Relaxed structures from a DFT study of SiH3Cl adsorbed on bare RuAl(110)

They can include metastable forms and reference structures, such as a clean host or a free molecule. Learned potentials proposed many of the starting structures, and made any amorphous part.

A slab (Al32ClH3Ru32Si), relaxed in r2SCAN+rVV10 with the first 32 atoms held:
69
Lattice="11.9071 0 0 -5.9535 8.4196 0 0 0 23" pbc="T T F"
Al 1.488 0 5
Al 4.465 0 5
Al 7.442 0 5
Al 10.419 0 5
Ru 0 2.105 5
Ru 2.977 2.105 5
Ru 5.954 2.105 5
Ru 8.93 2.105 5
Al -1.488 4.21 5
Al 1.488 4.21 5
Al 4.465 4.21 5
Al 7.442 4.21 5
Ru -2.977 6.315 5
Ru 0 6.315 5
Ru 2.977 6.315 5
Ru 5.954 6.315 5
Ru 0 0 7.105
Ru 2.977 0 7.105
Ru 5.954 0 7.105
Ru 8.93 0 7.105
Al -1.488 2.105 7.105
Al 1.488 2.105 7.105
Al 4.465 2.105 7.105
Al 7.442 2.105 7.105
Ru -2.977 4.21 7.105
Ru 0 4.21 7.105
Ru 2.977 4.21 7.105
Ru 5.954 4.21 7.105
Al -4.465 6.315 7.105
Al -1.488 6.315 7.105
Al 1.488 6.315 7.105
Al 4.465 6.315 7.105
Al 1.486 0.002 9.184
Al 10.417 0.004 9.178
Ru -0.004 2.114 9.188
Ru 2.98 2.119 9.197
Ru 5.953 2.106 9.201
Ru 8.932 2.104 9.194
Al -1.493 4.211 9.188
Al 1.474 4.21 9.228
Al 4.457 4.207 9.227
Al 7.468 4.211 9.177
Ru -2.978 6.32 9.191
Ru -0.004 6.309 9.185
Ru 2.982 6.298 9.198
Ru 5.95 6.31 9.201
Al -1.49 8.417 9.175
Al 1.494 8.417 9.184
Al 1.481 2.042 11.243
Al 1.488 6.376 11.241
Ru 5.933 0.001 11.263
Al -1.481 2.127 11.289
Al 4.455 2.118 11.28
Al 7.452 2.069 11.283
Ru -2.977 4.212 11.326
Al -4.462 6.34 11.284
Al -1.482 6.295 11.286
Al 4.456 6.29 11.283
Ru -2.957 8.417 11.271
Ru 3.004 8.416 11.277
Ru 5.93 8.415 11.271
Ru 0.018 4.218 11.38
Ru 5.985 4.203 11.383
Ru 2.94 4.205 11.525
H 7.415 3.943 12.358
Si 4.617 4.188 13.293
Cl 1.365 4.167 13.366
H 4.554 3.018 14.226
H 4.567 5.351 14.235

A slab (Al32ClH3Ru32Si), relaxed in r2SCAN+rVV10 with the first 32 atoms held:
69
Lattice="11.9071 0 0 -5.9535 8.4196 0 0 0 23" pbc="T T F"
Al 1.488 0 5
Al 4.465 0 5
Al 7.442 0 5
Al 10.419 0 5
Ru 0 2.105 5
Ru 2.977 2.105 5
Ru 5.954 2.105 5
Ru 8.93 2.105 5
Al -1.488 4.21 5
Al 1.488 4.21 5
Al 4.465 4.21 5
Al 7.442 4.21 5
Ru -2.977 6.315 5
Ru 0 6.315 5
Ru 2.977 6.315 5
Ru 5.954 6.315 5
Ru 0 0 7.105
Ru 2.977 0 7.105
Ru 5.954 0 7.105
Ru 8.93 0 7.105
Al -1.488 2.105 7.105
Al 1.488 2.105 7.105
Al 4.465 2.105 7.105
Al 7.442 2.105 7.105
Ru -2.977 4.21 7.105
Ru 0 4.21 7.105
Ru 2.977 4.21 7.105
Ru 5.954 4.21 7.105
Al -4.465 6.315 7.105
Al -1.488 6.315 7.105
Al 1.488 6.315 7.105
Al 4.465 6.315 7.105
Al 10.421 0.004 9.207
Ru -0.007 2.109 9.198
Ru 2.975 2.105 9.179
Ru 5.957 2.105 9.178
Ru 8.937 2.107 9.198
Al -1.49 4.215 9.188
Al 1.503 4.205 9.189
Al 4.466 4.192 9.225
Al 7.43 4.205 9.189
Ru -2.978 6.304 9.196
Ru 0.001 6.303 9.196
Ru 2.987 6.313 9.212
Ru 5.945 6.313 9.213
Al -4.442 8.417 9.174
Al -1.488 8.408 9.191
Al 1.465 8.416 9.173
Al 4.469 2.033 11.234
Al 1.51 2.139 11.264
Al 7.418 2.133 11.266
Al -1.487 2.154 11.284
Ru 0.01 4.231 11.27
Ru 3.003 4.167 11.345
Ru 5.934 4.166 11.35
Ru 8.915 4.226 11.272
Al -1.492 6.318 11.302
Al 1.517 6.285 11.289
Al 7.416 6.288 11.288
Al 4.466 6.384 11.282
Ru -2.985 8.409 11.32
Ru 0.01 8.404 11.319
Ru 0.037 0.038 11.393
Ru 8.895 0.039 11.392
H -4.502 8.076 12.359
H 1.526 8.069 12.356
Si 10.42 0.026 13.07
Cl 4.468 4.911 13.21
H 4.463 8.413 14.564

A slab (Al32ClH3Ru32Si), relaxed in r2SCAN+rVV10 with the first 32 atoms held:
69
Lattice="11.9071 0 0 -5.9535 8.4196 0 0 0 23" pbc="T T F"
Al 1.488 0 5
Al 4.465 0 5
Al 7.442 0 5
Al 10.419 0 5
Ru 0 2.105 5
Ru 2.977 2.105 5
Ru 5.954 2.105 5
Ru 8.93 2.105 5
Al -1.488 4.21 5
Al 1.488 4.21 5
Al 4.465 4.21 5
Al 7.442 4.21 5
Ru -2.977 6.315 5
Ru 0 6.315 5
Ru 2.977 6.315 5
Ru 5.954 6.315 5
Ru 0 0 7.105
Ru 2.977 0 7.105
Ru 5.954 0 7.105
Ru 8.93 0 7.105
Al -1.488 2.105 7.105
Al 1.488 2.105 7.105
Al 4.465 2.105 7.105
Al 7.442 2.105 7.105
Ru -2.977 4.21 7.105
Ru 0 4.21 7.105
Ru 2.977 4.21 7.105
Ru 5.954 4.21 7.105
Al -4.465 6.315 7.105
Al -1.488 6.315 7.105
Al 1.488 6.315 7.105
Al 4.465 6.315 7.105
Al 4.46 0.003 9.183
Al 7.444 0.003 9.176
Ru 0.003 2.11 9.201
Ru 2.972 2.122 9.197
Ru 5.957 2.111 9.184
Ru 8.931 2.099 9.191
Al -1.515 4.209 9.178
Al 1.496 4.213 9.227
Al 4.479 4.21 9.228
Al 7.447 4.208 9.19
Ru -2.979 6.316 9.194
Ru 0.001 6.314 9.201
Ru 2.973 6.301 9.196
Ru 5.958 6.306 9.187
Al -4.463 8.416 9.177
Al 4.468 8.418 9.184
Al 4.466 2.043 11.242
Al 4.472 6.378 11.242
Ru 0.024 0.004 11.271
Ru 2.95 0.004 11.277
Ru 5.974 -0.001 11.264
Ru 8.91 0.003 11.271
Al 1.498 2.13 11.283
Al 7.435 2.125 11.286
Al 10.416 2.08 11.284
Ru -2.976 4.208 11.328
Al 1.5 6.302 11.28
Al 7.434 6.292 11.289
Al -1.499 6.351 11.283
Ru -0.032 4.218 11.382
Ru 5.934 4.202 11.378
Ru 3.014 4.215 11.528
H -1.464 4.474 12.358
Si 1.337 4.231 13.293
Cl 4.59 4.225 13.367
H 1.379 3.064 14.232
H 1.391 5.398 14.23

A slab (Al32ClH3Ru32Si), relaxed in r2SCAN+rVV10 with the first 32 atoms held:
69
Lattice="11.9071 0 0 -5.9535 8.4196 0 0 0 23" pbc="T T F"
Al 1.488 0 5
Al 4.465 0 5
Al 7.442 0 5
Al 10.419 0 5
Ru 0 2.105 5
Ru 2.977 2.105 5
Ru 5.954 2.105 5
Ru 8.93 2.105 5
Al -1.488 4.21 5
Al 1.488 4.21 5
Al 4.465 4.21 5
Al 7.442 4.21 5
Ru -2.977 6.315 5
Ru 0 6.315 5
Ru 2.977 6.315 5
Ru 5.954 6.315 5
Ru 0 0 7.105
Ru 2.977 0 7.105
Ru 5.954 0 7.105
Ru 8.93 0 7.105
Al -1.488 2.105 7.105
Al 1.488 2.105 7.105
Al 4.465 2.105 7.105
Al 7.442 2.105 7.105
Ru -2.977 4.21 7.105
Ru 0 4.21 7.105
Ru 2.977 4.21 7.105
Ru 5.954 4.21 7.105
Al -4.465 6.315 7.105
Al -1.488 6.315 7.105
Al 1.488 6.315 7.105
Al 4.465 6.315 7.105
Al 1.502 0 9.227
Al 7.415 0.002 9.178
Al 10.427 0.001 9.227
Ru -0.004 2.09 9.196
Ru 2.981 2.096 9.185
Ru 5.952 2.107 9.191
Ru 8.932 2.104 9.2
Al -1.485 4.213 9.176
Al 1.491 4.207 9.185
Al 4.466 4.207 9.176
Al 7.437 4.212 9.183
Ru -2.973 6.321 9.187
Ru 0.002 6.31 9.194
Ru 2.979 6.32 9.201
Ru 5.949 6.331 9.198
Al -1.482 8.416 9.191
Al 1.495 2.166 11.239
Al 7.443 6.25 11.245
Al -1.477 2.088 11.282
Al 4.46 2.074 11.284
Al 7.427 2.132 11.282
Ru -2.959 4.202 11.263
Ru -0.02 4.209 11.274
Ru 3.005 4.207 11.272
Ru 5.925 4.211 11.274
Al -1.498 6.33 11.29
Al 1.491 6.278 11.284
Al 4.474 6.338 11.281
Ru 0.003 8.411 11.327
Ru 8.899 0.006 11.382
Ru -2.998 8.415 11.377
Ru 0.038 0.006 11.527
H 1.519 8.136 12.355
Si 4.312 8.406 13.292
Cl -4.341 8.384 13.367
H 10.325 1.142 14.243
H 4.357 7.227 14.216

A slab (Al32ClH3Ru32Si), relaxed in r2SCAN+rVV10 with the first 32 atoms held:
69
Lattice="11.9071 0 0 -5.9535 8.4196 0 0 0 23" pbc="T T F"
Al 1.488 0 5
Al 4.465 0 5
Al 7.442 0 5
Al 10.419 0 5
Ru 0 2.105 5
Ru 2.977 2.105 5
Ru 5.954 2.105 5
Ru 8.93 2.105 5
Al -1.488 4.21 5
Al 1.488 4.21 5
Al 4.465 4.21 5
Al 7.442 4.21 5
Ru -2.977 6.315 5
Ru 0 6.315 5
Ru 2.977 6.315 5
Ru 5.954 6.315 5
Ru 0 0 7.105
Ru 2.977 0 7.105
Ru 5.954 0 7.105
Ru 8.93 0 7.105
Al -1.488 2.105 7.105
Al 1.488 2.105 7.105
Al 4.465 2.105 7.105
Al 7.442 2.105 7.105
Ru -2.977 4.21 7.105
Ru 0 4.21 7.105
Ru 2.977 4.21 7.105
Ru 5.954 4.21 7.105
Al -4.465 6.315 7.105
Al -1.488 6.315 7.105
Al 1.488 6.315 7.105
Al 4.465 6.315 7.105
Al 7.444 0.004 9.207
Ru -0.001 2.105 9.179
Ru 2.98 2.105 9.178
Ru 5.96 2.107 9.198
Ru 8.924 2.11 9.198
Al -1.474 4.205 9.189
Al 1.489 4.192 9.226
Al 4.453 4.205 9.188
Al 7.44 4.215 9.189
Ru -2.975 6.303 9.196
Ru 0.009 6.313 9.212
Ru 2.968 6.313 9.213
Ru 5.952 6.303 9.195
Al -4.465 8.407 9.191
Al -1.512 8.416 9.173
Al 4.488 8.417 9.174
Al 1.492 2.035 11.234
Al -1.466 2.135 11.265
Al 4.441 2.131 11.267
Al 7.442 2.155 11.284
Ru -2.963 4.229 11.271
Ru 0.024 4.168 11.346
Ru 5.935 4.226 11.273
Al -1.461 6.285 11.289
Al 4.44 6.29 11.289
Al 7.44 6.315 11.301
Al 1.489 6.383 11.28
Ru -2.968 8.403 11.32
Ru 5.947 8.408 11.321
Ru 5.918 0.039 11.391
Ru 8.965 0.038 11.391
Ru 2.959 4.166 11.35
H -1.45 8.061 12.356
H 4.427 8.067 12.355
Si 7.443 0.028 13.069
Cl 1.493 4.911 13.21
H 7.433 0.001 14.564

A slab (Al32ClH3Ru32Si), relaxed in r2SCAN+rVV10 with the first 32 atoms held:
69
Lattice="11.9071 0 0 -5.9535 8.4196 0 0 0 23" pbc="T T F"
Al 1.488 0 5
Al 4.465 0 5
Al 7.442 0 5
Al 10.419 0 5
Ru 0 2.105 5
Ru 2.977 2.105 5
Ru 5.954 2.105 5
Ru 8.93 2.105 5
Al -1.488 4.21 5
Al 1.488 4.21 5
Al 4.465 4.21 5
Al 7.442 4.21 5
Ru -2.977 6.315 5
Ru 0 6.315 5
Ru 2.977 6.315 5
Ru 5.954 6.315 5
Ru 0 0 7.105
Ru 2.977 0 7.105
Ru 5.954 0 7.105
Ru 8.93 0 7.105
Al -1.488 2.105 7.105
Al 1.488 2.105 7.105
Al 4.465 2.105 7.105
Al 7.442 2.105 7.105
Ru -2.977 4.21 7.105
Ru 0 4.21 7.105
Ru 2.977 4.21 7.105
Ru 5.954 4.21 7.105
Al -4.465 6.315 7.105
Al -1.488 6.315 7.105
Al 1.488 6.315 7.105
Al 4.465 6.315 7.105
Al 10.42 0.003 9.207
Ru -0.006 2.108 9.198
Ru 2.975 2.104 9.179
Ru 5.957 2.104 9.178
Ru 8.937 2.107 9.198
Al -1.49 4.214 9.188
Al 1.502 4.205 9.188
Al 4.466 4.191 9.226
Al 7.43 4.204 9.188
Ru -2.978 6.302 9.196
Ru 0.001 6.302 9.196
Ru 2.986 6.312 9.212
Ru 5.945 6.312 9.213
Al -4.441 8.416 9.174
Al -1.488 8.407 9.191
Al 1.465 8.415 9.174
Al 4.468 2.034 11.233
Al 1.51 2.132 11.263
Al 7.418 2.129 11.266
Al -1.487 2.153 11.284
Ru 0.014 4.226 11.27
Ru 2.999 4.164 11.347
Ru 8.913 4.222 11.272
Al -1.49 6.312 11.303
Al 1.516 6.284 11.288
Al 7.418 6.288 11.286
Al 4.467 6.383 11.281
Ru -2.982 8.406 11.321
Ru 0.007 8.402 11.32
Ru 0.035 0.035 11.392
Ru 8.896 0.038 11.391
Ru 5.936 4.165 11.352
H -4.504 8.075 12.359
H 1.526 8.064 12.354
Si 10.419 0.033 13.07
Cl 4.462 4.907 13.209
H 10.413 0.007 14.565

A slab (Al32ClH3Ru32Si), relaxed in rev-vdW-DF2 with the first 32 atoms held:
69
Lattice="11.9714 0 0 -5.9857 8.465 0 0 0 23.1242" pbc="T T F"
Al 1.496 0 5.027
Al 4.489 0 5.027
Al 7.482 0 5.027
Al 10.475 0 5.027
Ru 0 2.116 5.027
Ru 2.993 2.116 5.027
Ru 5.986 2.116 5.027
Ru 8.978 2.116 5.027
Al -1.496 4.233 5.027
Al 1.496 4.233 5.027
Al 4.489 4.233 5.027
Al 7.482 4.233 5.027
Ru -2.993 6.349 5.027
Ru 0 6.349 5.027
Ru 2.993 6.349 5.027
Ru 5.986 6.349 5.027
Ru 0 0 7.143
Ru 2.993 0 7.143
Ru 5.986 0 7.143
Ru 8.978 0 7.143
Al -1.496 2.116 7.143
Al 1.496 2.116 7.143
Al 4.489 2.116 7.143
Al 7.482 2.116 7.143
Ru -2.993 4.233 7.143
Ru 0 4.233 7.143
Ru 2.993 4.233 7.143
Ru 5.986 4.233 7.143
Al -4.489 6.349 7.143
Al -1.496 6.349 7.143
Al 1.496 6.349 7.143
Al 4.489 6.349 7.143
Al 1.512 0 9.237
Al 4.473 0.001 9.233
Ru 0.006 2.111 9.246
Ru 2.995 2.122 9.236
Ru 5.981 2.109 9.237
Ru 8.98 2.103 9.244
Al -1.497 4.23 9.222
Al 1.497 4.242 9.229
Al 4.487 4.237 9.222
Al 7.484 4.226 9.228
Ru -2.992 6.344 9.235
Ru -0.004 6.356 9.235
Ru 2.994 6.362 9.242
Ru 5.99 6.356 9.245
Al 7.494 0 9.257
Al 10.467 0.001 9.285
Ru 5.949 0.002 11.302
Al -1.482 2.114 11.343
Ru -2.98 4.225 11.312
Ru 3.001 4.242 11.316
Ru 5.972 4.213 11.307
Ru -0.016 4.255 11.316
Al 4.504 6.348 11.343
Ru 2.962 0.005 11.371
Al 4.472 2.106 11.377
Al 7.476 2.118 11.363
Al 1.492 2.162 11.351
Al 1.487 6.35 11.355
Al 7.482 6.314 11.361
Al -1.517 6.366 11.371
Ru 2.959 8.463 11.445
Ru -5.979 8.461 11.497
H 1.469 0.28 12.442
Si 5.173 8.449 13.699
Cl 8.954 0.015 13.935
H -0.518 1.172 14.568
H 5.43 7.243 14.556

A slab (Al32ClH3Ru32Si), relaxed in vdW-DF2 with the first 32 atoms held:
69
Lattice="12.2309 0 0 -6.1155 8.6486 0 0 0 23.6256" pbc="T T F"
Al 1.528 0 5.136
Al 4.586 0 5.136
Al 7.644 0 5.136
Al 10.702 0 5.136
Ru 0 2.162 5.136
Ru 3.058 2.162 5.136
Ru 6.116 2.162 5.136
Ru 9.173 2.162 5.136
Al -1.529 4.324 5.136
Al 1.529 4.324 5.136
Al 4.586 4.324 5.136
Al 7.644 4.324 5.136
Ru -3.058 6.487 5.136
Ru 0 6.487 5.136
Ru 3.058 6.487 5.136
Ru 6.116 6.487 5.136
Ru 0 0 7.298
Ru 3.058 0 7.298
Ru 6.116 0 7.298
Ru 9.173 0 7.298
Al -1.528 2.162 7.298
Al 1.529 2.162 7.298
Al 4.586 2.162 7.298
Al 7.644 2.162 7.298
Ru -3.058 4.324 7.298
Ru 0 4.324 7.298
Ru 3.058 4.324 7.298
Ru 6.116 4.324 7.298
Al -4.586 6.487 7.298
Al -1.528 6.487 7.298
Al 1.529 6.487 7.298
Al 4.586 6.487 7.298
Al 1.542 0.001 9.435
Ru 0.007 2.148 9.441
Ru 9.174 2.142 9.438
Ru 3.058 2.165 9.432
Ru 6.111 2.152 9.43
Al -1.53 4.318 9.421
Al 1.53 4.33 9.426
Al 4.584 4.328 9.42
Al 7.647 4.311 9.427
Ru -3.057 6.483 9.434
Ru -0.004 6.491 9.432
Ru 3.06 6.502 9.44
Ru 6.124 6.498 9.446
Al -1.546 8.645 9.43
Al 1.539 8.646 9.458
Al 4.584 8.645 9.5
Ru 3.022 0.002 11.618
Ru 6.068 0.002 11.551
Al 4.559 2.144 11.615
Al -1.508 2.161 11.571
Al 1.523 2.194 11.597
Al 7.635 2.161 11.6
Ru -3.042 4.306 11.563
Ru -0.009 4.346 11.562
Ru 3.062 4.331 11.564
Ru 6.093 4.294 11.556
Al 7.643 6.41 11.581
Al -1.549 6.494 11.615
Al 1.519 6.495 11.601
Al 4.602 6.483 11.578
Ru 9.142 0 11.681
Ru 0 0.003 11.806
H -4.6 8.137 12.644
Si 11.519 0.033 14.105
Cl 9.279 0.034 14.322
H -0.411 1.227 14.944
H 5.706 7.501 14.962

A slab (Al32ClH3Ru32Si), relaxed in RPBE with the first 32 atoms held:
69
Lattice="12.0857 0 0 -6.0428 8.5458 0 0 0 23.345" pbc="T T F"
Al 1.51 0 5.075
Al 4.532 0 5.075
Al 7.554 0 5.075
Al 10.575 0 5.075
Ru 0 2.137 5.075
Ru 3.022 2.137 5.075
Ru 6.043 2.137 5.075
Ru 9.064 2.137 5.075
Al -1.51 4.273 5.075
Al 1.51 4.273 5.075
Al 4.532 4.273 5.075
Al 7.554 4.273 5.075
Ru -3.022 6.41 5.075
Ru 0 6.41 5.075
Ru 3.022 6.41 5.075
Ru 6.043 6.41 5.075
Ru 0 0 7.212
Ru 3.022 0 7.212
Ru 6.043 0 7.212
Ru 9.064 0 7.212
Al -1.51 2.137 7.212
Al 1.51 2.137 7.212
Al 4.532 2.137 7.212
Al 7.554 2.137 7.212
Ru -3.022 4.273 7.212
Ru 0 4.273 7.212
Ru 3.022 4.273 7.212
Ru 6.043 4.273 7.212
Al -4.532 6.41 7.212
Al -1.51 6.41 7.212
Al 1.51 6.41 7.212
Al 4.532 6.41 7.212
Al 1.511 0 9.327
Al 4.532 0 9.327
Al 7.554 0 9.327
Al 10.575 0 9.327
Ru 0 2.137 9.324
Ru 3.021 2.137 9.324
Ru 6.043 2.137 9.324
Ru 9.064 2.137 9.324
Al -1.511 4.273 9.327
Al 1.511 4.273 9.327
Al 4.532 4.273 9.327
Al 7.554 4.273 9.327
Ru -3.021 6.41 9.324
Ru 0 6.41 9.325
Ru 3.021 6.41 9.324
Ru 6.043 6.41 9.324
Ru 0 0.001 11.446
Ru 3.021 0 11.446
Ru 6.043 0 11.446
Ru 9.064 0.001 11.446
Ru -3.021 4.273 11.446
Ru 0 4.273 11.446
Ru 3.022 4.273 11.446
Ru 6.042 4.273 11.446
Al -1.511 2.137 11.454
Al 1.511 2.137 11.455
Al 4.532 2.136 11.455
Al 7.553 2.137 11.455
Al -4.532 6.41 11.455
Al -1.511 6.41 11.455
Al 1.511 6.41 11.455
Al 4.532 6.41 11.456
H 10.109 1.718 16.13
H 0.192 0.584 16.186
Cl 3.939 7.404 16.693
Si 10.94 0.699 16.832
H 11.084 1.047 18.274

A slab (Al32ClH3Ru32Si), relaxed in rev-vdW-DF2 with the first 32 atoms held:
69
Lattice="11.9714 0 0 -5.9857 8.465 0 0 0 23.1242" pbc="T T F"
Al 1.496 0 5.027
Al 4.489 0 5.027
Al 7.482 0 5.027
Al 10.475 0 5.027
Ru 0 2.116 5.027
Ru 2.993 2.116 5.027
Ru 5.986 2.116 5.027
Ru 8.978 2.116 5.027
Al -1.496 4.233 5.027
Al 1.496 4.233 5.027
Al 4.489 4.233 5.027
Al 7.482 4.233 5.027
Ru -2.993 6.349 5.027
Ru 0 6.349 5.027
Ru 2.993 6.349 5.027
Ru 5.986 6.349 5.027
Ru 0 0 7.143
Ru 2.993 0 7.143
Ru 5.986 0 7.143
Ru 8.978 0 7.143
Al -1.496 2.116 7.143
Al 1.496 2.116 7.143
Al 4.489 2.116 7.143
Al 7.482 2.116 7.143
Ru -2.993 4.233 7.143
Ru 0 4.233 7.143
Ru 2.993 4.233 7.143
Ru 5.986 4.233 7.143
Al -4.489 6.349 7.143
Al -1.496 6.349 7.143
Al 1.496 6.349 7.143
Al 4.489 6.349 7.143
Ru -0.007 2.119 9.248
Ru 2.99 2.117 9.23
Ru 5.99 2.117 9.23
Ru 8.985 2.116 9.248
Al -1.498 4.238 9.227
Al 1.512 4.228 9.236
Al 7.468 4.228 9.235
Ru -2.993 6.34 9.243
Ru 0 6.339 9.243
Al -4.471 8.464 9.222
Al -1.496 8.456 9.237
Al 1.478 8.462 9.221
Al 10.477 0.005 9.258
Al 4.491 4.215 9.264
Ru 3.001 6.349 9.253
Ru 5.979 6.35 9.254
Al 4.493 2.029 11.321
Ru -2.998 4.253 11.311
Ru 0.002 4.257 11.309
Al 4.49 6.413 11.332
Ru 8.94 0.033 11.45
Al -1.496 2.165 11.357
Al 1.51 2.158 11.354
Al 7.466 2.154 11.357
Ru 3.027 4.186 11.384
Ru 5.957 4.186 11.388
Al 1.532 6.306 11.365
Al 7.449 6.309 11.365
Al -1.5 6.367 11.389
Ru 0.026 8.446 11.36
Ru -3.018 8.452 11.361
Ru 0.037 0.032 11.451
H -4.53 8.143 12.442
H 1.536 8.14 12.441
Si 10.475 0.015 13.142
Cl 4.492 4.925 13.28
H 4.482 8.437 14.647

A slab (Al32ClH3Ru32Si), relaxed in vdW-DF2 with the first 32 atoms held:
69
Lattice="12.2309 0 0 -6.1155 8.6486 0 0 0 23.6256" pbc="T T F"
Al 1.528 0 5.136
Al 4.586 0 5.136
Al 7.644 0 5.136
Al 10.702 0 5.136
Ru 0 2.162 5.136
Ru 3.058 2.162 5.136
Ru 6.116 2.162 5.136
Ru 9.173 2.162 5.136
Al -1.529 4.324 5.136
Al 1.529 4.324 5.136
Al 4.586 4.324 5.136
Al 7.644 4.324 5.136
Ru -3.058 6.487 5.136
Ru 0 6.487 5.136
Ru 3.058 6.487 5.136
Ru 6.116 6.487 5.136
Ru 0 0 7.298
Ru 3.058 0 7.298
Ru 6.116 0 7.298
Ru 9.173 0 7.298
Al -1.528 2.162 7.298
Al 1.529 2.162 7.298
Al 4.586 2.162 7.298
Al 7.644 2.162 7.298
Ru -3.058 4.324 7.298
Ru 0 4.324 7.298
Ru 3.058 4.324 7.298
Ru 6.116 4.324 7.298
Al -4.586 6.487 7.298
Al -1.528 6.487 7.298
Al 1.529 6.487 7.298
Al 4.586 6.487 7.298
Ru -0.007 2.159 9.444
Ru 3.055 2.162 9.424
Ru 6.12 2.161 9.424
Ru 9.18 2.157 9.444
Al -1.531 4.33 9.425
Al 1.546 4.316 9.439
Al 7.628 4.316 9.438
Ru -3.058 6.478 9.438
Ru 0 6.478 9.438
Al -4.564 8.647 9.416
Al -1.529 8.638 9.438
Al 1.506 8.645 9.416
Al 10.704 0.005 9.467
Al 4.588 4.304 9.464
Ru 3.067 6.491 9.46
Ru 6.106 6.491 9.461
Al 4.591 2.063 11.556
Al -1.529 2.218 11.584
Al 1.544 2.213 11.586
Al 7.627 2.208 11.588
Ru -3.055 4.345 11.563
Ru -0.007 4.35 11.56
Ru 3.095 4.267 11.626
Ru 6.085 4.266 11.631
Al 1.56 6.424 11.59
Al 7.617 6.429 11.591
Al -1.534 6.51 11.628
Al 4.587 6.563 11.574
Ru -3.085 8.64 11.614
Ru 0.029 8.632 11.614
Ru 0.035 0.041 11.725
Ru 9.137 0.04 11.724
H -4.626 8.17 12.662
H 1.568 8.162 12.66
Si 10.702 0.04 13.434
Cl 4.591 5.129 13.646
H 4.581 8.634 14.929

A slab (Al32ClH3Ru32Si), relaxed in RPBE with the first 32 atoms held:
69
Lattice="12.0857 0 0 -6.0428 8.5458 0 0 0 23.345" pbc="T T F"
Al 1.51 0 5.075
Al 4.532 0 5.075
Al 7.554 0 5.075
Al 10.575 0 5.075
Ru 0 2.137 5.075
Ru 3.022 2.137 5.075
Ru 6.043 2.137 5.075
Ru 9.064 2.137 5.075
Al -1.51 4.273 5.075
Al 1.51 4.273 5.075
Al 4.532 4.273 5.075
Al 7.554 4.273 5.075
Ru -3.022 6.41 5.075
Ru 0 6.41 5.075
Ru 3.022 6.41 5.075
Ru 6.043 6.41 5.075
Ru 0 0 7.212
Ru 3.022 0 7.212
Ru 6.043 0 7.212
Ru 9.064 0 7.212
Al -1.51 2.137 7.212
Al 1.51 2.137 7.212
Al 4.532 2.137 7.212
Al 7.554 2.137 7.212
Ru -3.022 4.273 7.212
Ru 0 4.273 7.212
Ru 3.022 4.273 7.212
Ru 6.043 4.273 7.212
Al -4.532 6.41 7.212
Al -1.51 6.41 7.212
Al 1.51 6.41 7.212
Al 4.532 6.41 7.212
Al 10.577 0.004 9.348
Ru -0.007 2.138 9.331
Ru 3.019 2.136 9.311
Ru 6.047 2.136 9.31
Ru 9.071 2.136 9.331
Al -1.512 4.277 9.322
Al 1.527 4.267 9.329
Al 7.539 4.267 9.329
Ru -3.024 6.399 9.326
Ru 0.002 6.398 9.327
Ru 3.034 6.409 9.342
Ru 6.031 6.409 9.343
Al -4.512 8.543 9.312
Al -1.51 8.534 9.331
Al 1.49 8.542 9.312
Al 4.533 4.254 9.358
Al 4.536 2.052 11.403
Al -1.511 2.181 11.45
Al 1.526 2.175 11.435
Al 7.536 2.17 11.437
Ru -3.029 4.292 11.427
Ru 0.004 4.295 11.425
Ru 3.058 4.226 11.498
Ru 6.012 4.225 11.503
Al -1.514 6.425 11.468
Al 1.545 6.37 11.453
Al 7.522 6.374 11.453
Al 4.533 6.476 11.453
Ru -3.046 8.532 11.479
Ru 0.026 8.526 11.478
Ru 0.039 0.033 11.565
Ru 9.026 0.034 11.565
H -4.576 8.216 12.543
H 1.556 8.213 12.543
Si 10.576 0.041 13.258
Cl 4.535 4.968 13.431
H 10.571 0.029 14.767
